Relaxed crystal structures

Rb2UO2Cl4 (C2/m), relaxed in r2SCAN:
{"group": "C2/m", "cell": {"a": 11.539, "b": 7.588, "c": 5.619, "beta": 79.7}, "sites": [["U", "2a", 0, 0, 0], ["Rb", "4i", 0.334, 0, 0.3195], ["O", "4i", 0.1211, 0, 0.7543], ["Cl", "8j", 0.1049, 0.2575, 0.209]]}

Rb3OCl (Cmcm), relaxed in r2SCAN:
{"group": "Cmcm", "cell": {"a": 4.155, "b": 14.071, "c": 10.386}, "sites": [["O", "4a", 0, 0, 0], ["Cl", "4c", 0, 0.2534, 0.25], ["Rb", "4c", 0, 0.934, 0.25], ["Rb", "8f", 0, 0.6261, 0.046]]}

RbUO3Cl (C2/m), relaxed in r2SCAN:
{"group": "C2/m", "cell": {"a": 15.302, "b": 4.104, "c": 8.514, "beta": 96.27}, "sites": [["U", "4i", 0.3066, 0, 0.1618], ["O", "4i", 0.2282, 0, 0.918], ["O", "4i", 0.4079, 0, 0.0695], ["O", "4i", 0.2098, 0, 0.2679], ["Cl", "4i", 0.1031, 0, 0.6199], ["Rb", "4i", 0.579, 0, 0.2763]]}
